Relaxed structures: Y3Ru on amorphous HfO2

The learned potential PET-MAD made the oxide and the electrode by melting and quenching. DFT then relaxed the atoms toward forces of 0.1 eV/Å.

A periodic stack of oxide and electrode (Hf42O84Ru11Y32), relaxed in r2SCAN:
169
Lattice="10.5 0 0 0 10.5 0 0 0 25.8823" pbc="T T T"
Hf 3.936 5.903 0.141
Hf 5.424 0.35 0.173
O 8.855 3.186 0.153
O 6.971 9.434 0.696
Hf 6.966 7.242 0.758
O 1.183 2.529 1.042
O 0.264 7.923 1.177
O 5.641 5.849 1.386
O 8.964 0.803 1.566
O 0.368 4.948 1.564
O 4.497 9.748 1.557
O 3.318 7.214 1.72
O 3.272 4.68 1.782
O 1.843 10.367 1.816
O 5.98 1.316 1.958
O 8.54 6.729 2.092
Hf 10.408 9.744 2.091
Hf 1.737 3.714 2.628
O 6.34 7.906 2.643
Hf 0.058 6.535 2.746
Hf 6.652 9.902 2.749
Hf 3.208 8.996 2.869
Hf 4.511 5.892 3.085
Hf 8.86 2.053 3.168
O 8.774 9.053 3.231
O 5.258 3.854 3.398
Hf 4.713 1.969 3.464
O 1.054 8.28 3.537
O 2.711 2.208 3.597
O 10.226 0.592 3.859
O 0.049 3.065 3.921
O 1.489 5.357 3.943
Hf 7.787 7.25 3.972
O 4.982 10.379 3.972
O 7.61 0.78 4.052
O 4.095 7.673 4.123
O 7.878 3.465 4.21
O 9.361 5.971 4.351
O 6.226 6.106 4.531
O 2.315 10.227 4.773
O 7.059 8.9 5.032
O 4.008 5.168 5.072
Hf 1.199 1.496 5.223
Hf 8.925 9.989 5.247
O 5.261 2.082 5.425
Hf 6.02 4.152 5.379
Hf 9.366 4.189 5.463
Hf 1.359 8.728 5.709
O 9.781 8.204 5.839
Hf 5.851 0.027 5.898
Hf 2.155 5.174 5.912
Hf 4.738 7.064 6.008
O 2.149 3.11 6.177
O 2.576 7.151 6.213
O 0.21 10.49 6.273
O 9.965 2.523 6.473
O 7.732 0.362 6.649
O 7.746 4.316 6.671
O 0.231 5.192 6.734
O 4.821 8.981 6.652
Y 3.942 2.553 7.633
Y 9.68 7.008 7.785
Y 7.801 2.187 7.918
Y 0.651 3.309 8.295
Y 6.381 5.196 8.393
Y 3.761 9.585 8.507
Y 0.35 10.276 8.524
Ru 2.487 1.29 9.645
Y 7.373 8.786 10.201
Y 1.913 6.763 10.282
Ru 10.006 8.184 10.269
Ru 7.152 3.494 10.431
Y 5.247 1.455 10.762
Y 8.812 5.663 11.225
Y 9.23 1.822 11.297
Y 2.514 3.412 11.432
Y 5.385 5.66 11.643
Y 1.435 10.064 11.573
Y 4.344 8.845 11.906
Ru 3.043 6.371 12.8
Ru 6.838 7.793 12.772
Ru 3.363 1.138 13.086
Y 9.21 8.96 13.238
Y 7.001 3.262 13.309
Y 0.661 5.844 13.688
Y 0.955 1.753 14.188
Ru 8.062 6.038 14.176
Ru 8.755 1.275 14.346
Y 6.305 10.351 14.266
Y 3.619 3.879 14.688
Y 4.961 7.056 14.738
Y 2.014 8.991 15.037
Ru 3.91 0.582 15.493
Ru 6.364 4.907 15.646
Ru 9.857 7.342 15.591
Y 9.2 3.861 15.832
Y 9.353 10.296 16.628
Y 5.912 2.352 16.677
Y 7.651 6.975 17.131
Y 1.092 6.383 17.262
Y 2.249 1.542 17.404
Y 4.53 9.202 17.581
Y 4.4 5.532 17.809
O 6.254 2.131 18.834
O 8.666 0.162 18.895
O 0.397 5.556 19.303
O 7.885 7.131 19.402
O 5.873 9.327 19.366
Hf 4.514 2.91 19.644
O 5.14 6.747 19.668
Hf 6.878 0.527 19.777
Hf 1.286 3.736 19.756
O 3.256 4.63 19.805
Hf 10.358 0.439 19.925
O 2.692 2.074 19.924
Hf 9.471 6.465 20.439
O 1.716 10.153 20.385
O 10.357 2.388 20.485
Hf 6.495 7.918 20.705
O 10.077 8.632 20.688
O 5.625 4.249 20.784
O 5.033 1.042 20.972
O 8.757 4.695 21.001
Hf 4.241 5.8 21.235
O 7.524 1.748 21.264
Hf 3.164 0.661 21.441
Hf 1.493 8.408 21.461
O 2.467 6.657 21.62
O 7.232 9.744 21.623
Hf 7.26 3.681 21.71
O 1.27 3.865 21.868
O 10.01 0.489 22.027
O 8.129 7.306 22.068
O 0.063 6.504 22.243
O 3.253 9.275 22.2
O 5.183 7.386 22.277
Hf 10.335 2.486 22.575
Hf 9.139 9.14 22.64
O 3.657 4.692 22.847
Hf 6.779 0.882 23.046
O 2.739 1.723 23.018
O 5.754 2.706 23.248
Hf 1.625 5.405 23.179
O 0.701 8.927 23.168
O 7.278 4.917 23.274
O 8.359 2.493 23.42
O 10.119 4.295 23.687
Hf 8.965 6.123 23.701
Hf 4.168 8.436 23.863
O 5.339 10.147 24.049
O 8.29 10.411 23.98
Hf 3.874 3.087 24.06
O 9.238 8.007 24.398
O 2.746 6.953 24.477
O 0.335 1.884 24.592
Hf 7.074 3.801 24.936
O 2.247 4.193 24.891
O 0.381 6.12 24.906
O 2.569 9.48 25.049
Hf 0.806 8.146 25.104
O 6.884 1.613 25.275
O 5.1 4.256 25.307
O 5.252 7.395 25.275
Hf 8.995 1.161 25.427
O 7.863 5.73 25.472
O 3.761 1.574 25.625
Hf 0.271 3.978 25.667
Hf 1.874 0.752 25.83
O 0.019 10.146 25.844

A periodic stack of oxide and electrode (Hf42O84Ru11Y32), relaxed in r2SCAN:
169
Lattice="10.5 0 0 0 10.5 0 0 0 25.2688" pbc="T T T"
O 6.459 9.1 0.082
Hf 7.251 0.46 0.25
O 0.702 1.196 0.165
Hf 5.322 3.303 0.212
O 9.144 8.194 0.238
O 4.679 1.327 0.34
O 7.219 2.452 0.56
O 0.925 5.968 0.811
Hf 2.41 7.591 0.766
O 3.716 9.232 0.889
O 8.597 0.059 1.74
O 6.235 4.526 1.718
O 6.911 7.159 1.689
O 9.843 3.616 1.76
O 2.443 1 1.905
O 4.128 3.257 1.876
O 4.005 6.865 1.872
Hf 5.359 8.546 1.865
Hf 0.29 1.627 2.087
Hf 9.727 8.72 2.163
O 6.028 10.472 2.221
O 1.269 8.253 2.255
Hf 7.772 3.395 2.449
Hf 4.335 1.259 2.591
Hf 0.237 5.195 2.631
O 9.398 6.714 2.608
Hf 4.412 5.066 2.762
O 0.234 10.371 3.028
O 2.261 4.978 3.074
O 6.467 2.158 3.307
O 9.039 1.928 3.529
Hf 7.604 0.424 3.668
O 1.016 2.61 3.716
Hf 7.516 6.805 3.654
O 8.349 8.83 3.721
O 3.814 9.868 3.718
O 8.275 4.762 3.891
O 5.863 8.185 3.859
Hf 1.831 9.382 3.982
O 5.822 5.679 4.095
O 3.736 2.107 4.372
O 0.301 8.085 4.607
Hf 2.445 3.745 4.739
O 0.271 5.201 4.846
O 6.058 0.239 5.188
Hf 10.481 1.725 5.321
O 1.242 0.146 5.434
O 8.866 0.227 5.387
Hf 4.814 8.925 5.43
O 8.289 6.916 5.65
O 2.743 8.262 5.558
Hf 9.262 8.754 5.817
Hf 4.957 5.215 5.878
Hf 1.245 6.681 5.921
Hf 8.794 4.753 5.953
Hf 4.705 1.54 6.089
O 2.81 5.396 6.124
O 1.435 2.833 6.279
O 9.104 2.823 6.461
O 5.124 7.191 6.467
O 6.858 4.774 6.602
O 4.303 3.398 6.751
O 4.053 10.366 6.935
O 0.192 8.108 7.142
Y 7.658 0.945 7.168
Y 1.804 9.771 7.487
Y 7.15 6.994 7.828
Y 2.365 3.904 8.088
Y 3.74 6.923 8.499
Y 5.899 3.766 8.678
Y 9.526 3.049 9.064
Y 0.249 6.807 9.116
Y 4.959 10.195 9.185
Ru 7.184 1.549 9.845
Ru 2.467 8.907 9.841
Y 9.075 9.979 9.773
Ru 8.178 5.331 9.974
Ru 3.34 5.059 10.376
Y 1.814 0.885 10.853
Y 5.827 6.21 11.269
Ru 9.825 1.696 11.445
Ru 0.361 8.867 11.524
Y 0.808 4.225 11.992
Y 2.682 7.438 12.005
Y 4.476 2.963 12.062
Y 8.98 7.161 12.148
Y 7.878 3.468 12.201
Y 6.881 10.428 12.367
Ru 1.995 2.15 13.353
Y 10.127 0.248 13.67
Ru 5.888 4.852 13.883
Ru 6.328 1.835 14.101
Y 3.741 0.304 14.301
Y 3.146 4.973 14.491
Y 5.658 7.579 14.521
Ru 8.426 8.403 14.714
Ru 0.465 4.736 15.011
Y 0.638 7.595 14.967
Y 8.257 5.78 15.264
Y 8.826 2.866 15.95
Y 7.084 10.433 15.949
Y 1.571 2.294 15.99
Y 5.43 3.152 16.284
Y 1.21 5.173 17.671
Y 5.907 6.491 17.946
Y 9.001 7.943 18.019
O 1.697 2.849 18.247
O 9.23 2.826 18.19
O 6.875 10.479 18.162
O 5.245 2.494 18.681
Y 2.304 8.902 18.709
Hf 3.345 1.716 18.829
Hf 7.43 1.84 18.782
Hf 8.653 4.783 19.056
O 7.008 8.088 19.131
O 3.909 10.37 19.137
O 4.38 7.88 19.212
O 4.905 5.166 19.369
O 1.999 6.362 19.445
O 1.287 0.519 19.5
Hf 0.234 2.374 19.617
Hf 5.724 9.633 19.596
O 0.119 4.462 19.709
O 9.135 1.094 20.071
O 7.353 3.531 20.072
Hf 3.702 6.414 20.388
O 6.331 0.948 20.516
O 9.421 8.084 20.547
Hf 5.315 3.533 20.571
O 3.471 2.537 20.714
Hf 0.262 6.413 20.699
Hf 10.351 9.932 20.667
O 1.573 8.455 20.878
Hf 7.553 7.263 20.965
O 8.846 5.561 21.331
O 6.094 8.807 21.439
O 0.792 2.399 21.593
O 3.905 4.735 21.691
O 6.285 5.791 21.899
O 8.681 10.029 21.969
Hf 7.536 1.204 22.091
O 1.357 5.255 22.117
O 3.891 7.399 22.161
O 6.268 3.025 22.373
Hf 2.408 3.366 22.438
Hf 7.763 4.449 22.749
O 0.592 10.157 22.651
O 8.836 2.667 22.797
Hf 2.154 8.427 22.887
O 0.209 7.439 23.001
O 7.793 7.892 23.236
Hf 4.648 5.716 23.364
Hf 5.527 9.024 23.369
O 6.424 0.367 23.511
Hf 0.125 1.716 23.543
O 3.664 9.722 23.469
O 2.364 1.661 23.568
Hf 9.493 9.039 23.638
O 0.765 3.637 23.975
Hf 0.521 5.603 24.082
O 3.875 4.036 24.197
O 8.929 5.509 24.219
O 2.562 6.685 24.172
O 8.962 0.434 24.348
O 6.423 4.932 24.351
O 5.428 7.237 24.405
O 1.518 9.084 24.824
Hf 7.448 6.874 24.995
Hf 2.718 0.394 25.141

A periodic stack of oxide and electrode (Hf42O84Ru11Y32), relaxed in r2SCAN:
169
Lattice="10.5 0 0 0 10.5 0 0 0 25.0221" pbc="T T T"
Hf 2.913 10.362 0.029
O 1.094 0.739 0.074
Hf 0.861 4.789 0.228
O 5.903 0.676 0.392
O 9.96 6.608 0.543
Hf 6.397 9.253 0.737
Hf 9.977 1.24 1.148
O 7.208 5.31 1.088
O 9.824 4.012 1.217
O 4.464 6.134 1.249
O 1.86 6.374 1.277
O 7.954 2.103 1.411
O 5.269 3.139 1.446
O 2.518 3.809 1.384
Hf 0.552 8.119 1.38
O 7.609 7.791 1.587
O 2.425 9.012 1.677
O 3.618 0.793 1.811
O 9.944 9.823 1.782
Hf 5.827 1.423 2.339
Hf 8.171 3.926 2.324
O 5.195 8.508 2.343
Hf 6.088 6.586 2.362
O 0.624 2.009 2.489
O 7.166 10.271 2.55
Hf 3.041 5.387 2.781
Hf 2.482 2.058 3.026
O 10.274 7.774 3.213
Hf 3.598 9.448 3.339
Hf 8.701 9.319 3.43
O 6.752 2.693 3.71
O 3.746 3.618 3.657
O 7.144 5.373 3.681
O 4.803 0.644 3.934
O 4.722 5.998 3.913
O 2.733 7.53 3.925
O 2.087 0.193 3.994
O 1.418 5.218 3.99
O 9.184 3.535 4.067
O 9.241 0.51 4.436
Hf 5.488 4.168 4.721
Hf 0.929 7.232 4.827
O 8.011 8.098 4.878
O 1.676 2.517 4.953
Hf 8.014 2.159 5.34
Hf 0.302 4.019 5.276
O 4.349 9.088 5.317
Hf 0.611 0.616 5.428
O 0.433 9.084 5.541
O 9.968 5.907 5.577
Hf 7.978 6.158 5.564
O 4.965 2.521 5.843
Hf 4.091 7.142 5.826
Hf 4.872 0.475 6.045
O 7.173 4.125 5.994
O 6.96 0.565 6.086
O 6.091 6.839 6.203
O 9.827 2.279 6.295
O 4.181 4.933 6.266
Hf 3.132 3.112 6.603
O 2.06 7.128 6.563
O 2.982 1.026 6.661
O 1.482 4.288 6.885
Y 7.276 8.853 7.146
Y 0.448 8.771 7.787
Y 5.863 5.291 7.984
Y 2.396 5.74 8.35
Y 9.446 1.384 8.55
Y 2.352 0.727 8.763
Y 9.101 6.363 9.264
Ru 8.737 9.312 9.568
Y 4.114 8.278 9.734
Y 6.21 0.385 9.828
Y 4.089 3.306 10.439
Ru 4.938 5.755 10.633
Ru 0.359 0.809 10.72
Y 0.641 3.656 10.999
Y 7.51 3.905 11.064
Ru 2.416 6.057 11.183
Y 0.54 8.31 11.291
Y 6.951 7.591 11.42
Y 2.68 0.649 12.116
Ru 5.255 9.794 12.132
Ru 9.425 5.46 12.167
Y 8.552 0.284 12.311
Y 3.422 7.976 13.183
Y 4.869 5.049 13.289
Ru 0.585 10.044 13.742
Y 5.579 1.79 13.8
Ru 3.008 2.814 13.825
Y 1.348 5.377 13.877
Y 9.032 7.48 13.978
Y 0.244 2.176 14.138
Y 8.07 4.009 14.53
Y 6.25 9.211 14.666
Ru 0.929 7.999 15.033
Ru 8.266 1.058 15.119
Y 2.816 0.267 15.448
Y 3.651 3.796 16.37
Y 6.101 6.221 16.482
Y 9.854 9.745 16.618
Y 2.863 7.349 16.737
Y 10.005 6.264 16.992
Ru 6.491 3.489 17.094
Y 6.643 0.683 17.499
Y 9.421 2.61 17.539
O 1.272 6.481 18.443
O 0.592 10.342 18.466
O 9.63 4.692 18.62
O 6.557 6.565 18.643
O 9.39 8.212 18.608
O 2.926 8.635 18.58
O 3.284 3.945 18.68
O 0.872 2.66 18.759
O 8.429 0.995 18.918
O 6.258 9.449 18.909
Hf 7.584 4.768 19.148
Hf 4.885 2.743 19.205
Hf 0.929 8.417 19.242
Hf 1.295 4.603 19.265
Hf 4.409 5.934 19.452
Hf 7.597 8.045 19.558
Hf 4.333 9.694 19.573
Hf 1.195 1.108 19.927
O 3.41 1.121 19.945
O 5.639 4.551 20.234
O 4.818 7.696 20.405
O 8.282 6.33 20.538
O 2.804 5.417 20.636
Hf 7.92 1.705 20.7
O 1.725 9.652 20.698
O 5.782 2.002 20.997
O 7.958 3.67 20.999
O 0.453 4.525 21.114
O 0.411 7.484 21.065
O 10.086 1.453 21.192
O 7.247 8.719 21.453
O 2.021 2.305 21.684
O 4.692 10.003 21.663
Hf 9.684 5.933 21.941
Hf 3.913 1.409 22.052
Hf 6.308 4.353 22.251
Hf 2.2 4.432 22.367
Hf 5.25 8.094 22.369
O 7.634 0.784 22.525
O 4.18 3.546 22.506
Hf 1.392 8.656 22.461
O 5.628 6.123 22.662
O 3.236 7.634 22.77
O 10.319 9.946 22.874
O 2.365 0.041 22.99
Hf 8.407 9.351 23.016
Hf 0.621 1.437 23.098
O 8.191 5.163 23.243
O 9.288 7.536 23.208
O 0.82 5.728 23.369
O 6.24 3.214 23.945
O 1.274 3.265 23.915
O 6.856 8.105 24.037
O 3.792 1.611 24.198
O 9.452 1.935 24.239
O 3.158 5.17 24.178
Hf 7.439 1.631 24.382
O 1.6 8.442 24.538
Hf 8.16 6.545 24.732
O 4.473 8.853 24.696
Hf 4.216 3.447 24.842
Hf 3.238 7.118 24.811
O 8.138 10.162 24.86

A periodic stack of oxide and electrode (Hf42O84Ru11Y32), relaxed in r2SCAN:
169
Lattice="10.5 0 0 0 10.5 0 0 0 25.1808" pbc="T T T"
Hf 5.699 4.617 0.033
Hf 0.344 7.429 0.033
O 4.789 0.676 0.202
Hf 3.988 7.444 0.419
Hf 7.643 7.444 0.551
Hf 3.424 2.288 0.701
O 9.173 3.509 0.848
O 7.417 0.378 0.881
O 1.907 0.986 1.059
O 2.018 6.731 1.07
O 0.832 9.251 1.098
O 5.798 8.233 1.203
O 7.133 5.534 1.447
O 4.465 5.723 1.375
O 9.558 6.696 1.409
O 5.615 3.065 1.456
O 3.542 9.092 1.603
Hf 7.581 2.269 1.737
Hf 9.442 10 1.715
Hf 5.483 10.189 1.881
O 3.145 3.525 2.339
Hf 9.224 5.017 2.43
O 8.121 8.712 2.403
O 3.863 0.936 2.62
Hf 2.2 10.124 2.594
O 9.143 1.235 2.683
Hf 2.413 5.686 2.865
Hf 5.786 5.97 3.079
O 6.294 1.371 3.232
O 8.073 3.491 3.178
O 0.533 4.506 3.168
O 0.19 9.845 3.421
Hf 4.663 2.728 3.491
O 3.949 6.918 3.518
O 1.195 7.015 3.724
O 5.779 9.41 3.899
O 8.204 5.836 4.001
Hf 7.514 8.016 4.246
O 5.777 4.242 4.295
O 1.32 1.742 4.464
O 2.598 9.357 4.49
Hf 9.884 0.972 4.596
O 2.611 4.877 4.876
O 6.014 6.859 5.007
Hf 4.401 8.281 5.049
Hf 0.627 8.358 4.997
Hf 0.955 3.645 5.085
Hf 7.688 4.013 5.098
O 8.129 0.195 5.204
O 4.301 1.871 5.264
O 9.5 2.885 5.332
Hf 6.128 0.514 5.442
O 9.21 8.002 5.375
O 6.735 2.467 6.104
O 0.232 10.245 6.061
Y 2.44 0.598 6.183
O 4.45 9.992 6.252
O 0.514 4.893 6.69
Hf 2.47 5.866 6.681
O 4.039 7.176 6.678
O 1.415 7.654 6.716
O 7.982 4.979 6.858
Y 8.617 9.488 7.055
Y 4.469 2.953 7.257
Y 6.066 6.202 7.258
Y 7.769 2.587 8.138
Hf 9.566 5.5 8.069
Y 4.978 9.336 8.376
Y 1.441 3.246 8.661
Y 1.262 8.617 8.755
Ru 2.415 0.595 9.264
Ru 7.141 0.242 9.373
Ru 6.07 6.896 9.827
Y 3.734 5.624 9.913
Ru 9.546 3.898 9.996
Y 8.34 8.294 10.073
Y 9.813 0.969 10.431
Y 4.678 1.51 10.459
Y 6.887 4.49 10.952
Y 0.356 5.935 11.239
Y 2.321 9.771 11.89
Y 1.973 2.706 12.05
Ru 8.297 6.492 12.091
Y 5.671 7.957 12.122
Y 6.989 0.875 12.762
Y 9.602 8.632 13.2
Ru 9.782 0.815 13.308
Y 9.402 3.516 13.296
Ru 3.962 0.906 13.38
Y 2.507 6.266 13.752
Y 4.706 3.568 14.16
Ru 10.315 5.99 14.364
Ru 1.743 3.792 14.534
Y 7.444 6.008 14.623
Y 1.583 1.048 14.948
Y 4.202 9.006 14.852
Ru 7.115 2.749 15.179
Ru 4.728 6.24 15.491
Y 8.519 0.5 15.782
Y 0.439 7.984 16.196
Y 9.797 3.895 16.635
Y 5.104 1.128 16.853
Y 2.524 4.916 17.01
O 9.622 1.652 17.416
Y 6.008 4.341 17.419
Y 5.854 7.755 17.517
Hf 0.303 0.239 18.347
O 0.746 8.755 18.333
O 5.998 2.337 18.643
O 8.159 4.091 18.56
Hf 8.032 2.057 18.744
O 3.956 4.114 18.927
O 4.062 0.615 18.966
O 4.159 7.837 19.067
O 6.44 9.286 19.112
O 6.128 5.935 19.229
O 2.088 5.959 19.157
O 8.89 7.521 19.42
O 8.97 0.075 19.457
Hf 0.486 7.167 19.489
O 10.214 2.6 19.938
Hf 8.028 5.644 19.922
Hf 4.055 5.974 19.88
Hf 4.469 2.447 20.027
Hf 1.17 3.966 20.002
Hf 4.611 9.535 20.047
O 0.852 0.201 20.334
O 10.145 5.37 20.33
Hf 7.885 9.02 20.441
O 7.744 1.861 20.763
O 2.467 2.509 20.753
Hf 9.679 1.142 21.277
O 2.952 9.177 21.347
O 5.423 3.515 21.397
O 4.42 0.839 21.506
O 7.638 7.194 21.526
O 0.654 7.387 21.513
Hf 2.322 0.653 21.61
O 2.544 5.163 21.555
O 4.497 6.911 21.625
O 5.98 9.316 21.625
O 8.126 4.679 21.727
O 8.777 9.929 22.1
Hf 7.084 3.003 22.365
Hf 9.87 5.886 22.472
Hf 2.555 7.485 22.534
Hf 6.05 7.559 22.738
O 0.677 1.015 22.807
O 0.192 4.076 22.924
O 8.893 1.988 23.064
O 6.559 1.128 23.314
Hf 4.945 10.476 23.408
Hf 2.376 4.543 23.484
O 2.984 0.633 23.631
O 1.066 6.186 23.717
O 4.25 8.521 23.755
O 1.502 8.679 23.88
Hf 8.155 0.026 23.972
O 3.449 6.167 23.984
O 6.795 9.026 24.03
O 9.03 6.635 24.084
O 7.086 3.661 24.259
Hf 10.155 2.835 24.445
O 4.062 3.616 24.408
O 6.138 6.483 24.441
Hf 1.28 0.035 24.576
O 1.633 3.073 24.836
O 9.898 0.832 25.109
O 9.131 8.906 25.111

A periodic stack of oxide and electrode (Hf42O84Ru11Y32), relaxed in r2SCAN:
169
Lattice="10.5 0 0 0 10.5 0 0 0 25.6148" pbc="T T T"
Hf 2.389 4.372 0.11
Hf 4.995 9.728 0.053
Hf 6.234 3.685 0.173
Hf 1.462 0.752 0.588
Hf 0.423 8.117 0.633
O 7.914 4.9 0.7
O 10.016 1.692 0.756
Hf 7.991 0.937 0.985
O 0.314 4.252 1.048
O 6.077 1.982 1.213
O 1.937 6.771 1.399
O 1.718 9.415 1.522
O 9.244 9.689 1.523
O 6.571 10.034 1.551
O 7.28 7.204 1.731
O 4.384 8.928 1.829
O 2.7 4.236 2.118
O 5.857 4.424 2.131
O 10.124 7.189 2.332
O 8.137 2.3 2.432
O 1.335 1.449 2.575
Hf 10.106 2.766 2.674
Hf 7.585 5.325 2.683
Hf 0.939 5.5 2.813
Hf 2.752 8.186 2.806
Hf 8.548 8.416 2.935
O 4.327 1.241 3.045
Hf 5.958 2.627 3.178
O 9.445 4.669 3.227
Hf 5.478 9.998 3.349
Hf 2.778 2.666 3.557
O 1.076 3.726 3.952
O 1.996 6.695 4.047
O 8.006 6.669 4.14
O 1.635 9.2 4.11
O 7.093 9.13 4.174
O 4.262 8.664 4.344
O 6.605 1.154 4.392
O 9.671 1.663 4.388
O 4.461 3.377 4.48
O 7.252 3.948 4.47
Hf 0.633 0.293 4.715
O 9.649 8.898 4.703
O 2.171 1.507 5.153
Hf 8.65 5.346 5.546
Hf 0.871 7.844 5.612
Hf 7.99 1.998 5.658
O 0.08 5.885 5.671
O 5.321 5.881 5.865
Hf 4.502 7.626 6.11
Hf 7.985 8.761 6.143
Hf 4.946 4.03 6.306
O 9.185 3.606 6.543
O 0.898 10.011 6.515
O 8.418 0.274 6.556
O 2.54 7.565 6.638
O 6.05 8.7 6.747
O 3.001 4.186 6.818
O 8.132 6.755 6.814
O 6.487 2.741 6.869
Hf 0.988 4.297 6.982
Y 2.596 0.932 7.243
Y 10.014 10.312 8.3
Y 9.26 7.041 8.715
Y 6.058 1.714 8.856
Y 9.172 3.423 8.87
Y 2.366 7.443 8.858
Ru 0.989 2.174 8.961
Y 5.645 8.787 8.982
Y 3.169 3.952 9.234
Ru 0.66 5.219 9.384
Y 6.248 5.441 10.525
Y 3.186 0.64 10.637
Ru 4.998 2.928 10.96
Y 7.966 9.162 11.28
Ru 5.775 10.478 11.323
Y 0.826 2.986 11.73
Y 0.96 8.651 11.922
Y 7.384 2.527 12.111
Y 9.16 6.071 12.397
Y 4.627 8.056 12.509
Ru 1.811 0.512 13.115
Y 4.172 4.546 13.104
Ru 6.662 5.612 13.325
Y 9.651 0.516 13.71
Y 4.844 0.935 13.806
Ru 10.154 8.255 14.482
Ru 6.468 3.316 14.558
Y 1.573 6.057 14.597
Y 7.243 8.159 14.657
Y 1.901 2.325 15.071
Y 9.15 3.797 15.063
Ru 4.375 7.122 15.162
Y 2.303 9.246 15.392
Ru 4.123 3.814 15.732
Y 6.343 5.301 16.538
Y 9.716 10.003 16.712
Y 6.879 1.834 16.981
Ru 1.232 4.304 17.009
Y 9.757 6.651 17.072
Y 3.227 6.142 17.577
Y 4.947 9.061 17.591
O 7.597 6.787 17.9
Y 3.501 2.338 17.974
Y 0.093 2.19 18.099
O 6.992 3.779 18.052
Hf 1.825 9.773 18.838
O 10.102 9.2 18.89
O 5.004 7.024 19.076
O 10.075 6.474 19.271
O 6.49 9.311 19.334
O 1.776 1.204 19.451
O 7.054 1.497 19.555
Hf 0.807 4.888 19.561
Hf 6.915 7.176 19.64
Hf 8.276 10.333 19.597
O 9.697 3.534 19.69
Hf 7.771 3.458 19.823
O 3.885 9.673 19.859
O 4.197 2.194 20.069
O 2.647 5.869 20.145
Hf 5.3 0.513 20.415
Hf 3.623 7.668 20.464
O 7.223 5.361 20.633
Hf 10.313 7.947 20.582
O 1.71 8.595 20.56
O 8.245 8.316 20.87
O 1.606 3.634 21.043
O 9.57 0.256 21.077
Hf 2.584 1.852 21.292
O 0.422 6.115 21.673
O 6.816 0.153 21.799
O 7.438 3.055 21.818
O 5.45 8.059 21.915
O 4.242 0.917 22.234
O 4.846 5.428 22.224
Hf 2.465 5.044 22.325
O 2.924 7.24 22.407
O 1.681 0.27 22.483
Hf 6.803 4.851 22.616
O 10.375 8.5 22.626
Hf 7.188 8.787 22.688
Hf 10.171 0.139 22.916
O 3.127 3.177 22.871
O 7.839 6.842 23.072
Hf 7.397 1.58 23.262
O 9.617 1.998 23.36
Hf 1.966 8.797 23.354
Hf 10.068 6.353 23.478
O 5.941 3.078 23.721
Hf 4.617 6.909 23.68
O 8.769 4.713 23.818
O 8.318 10.185 23.81
O 0.863 4.727 23.946
Hf 4.18 1.94 24.073
O 5.876 0.614 24.447
O 3.245 5.628 24.366
O 3.676 8.66 24.443
O 1.17 7.347 24.488
O 6.017 5.557 24.583
O 6.191 8.235 24.639
O 0.714 9.925 24.811
Hf 9.98 3.336 24.855
O 1.62 2.529 25.132
O 7.927 2.439 25.155
O 9.318 7.346 25.197
Hf 7.496 6.721 25.415
O 3.433 0.597 25.505
O 4.17 3.406 25.553
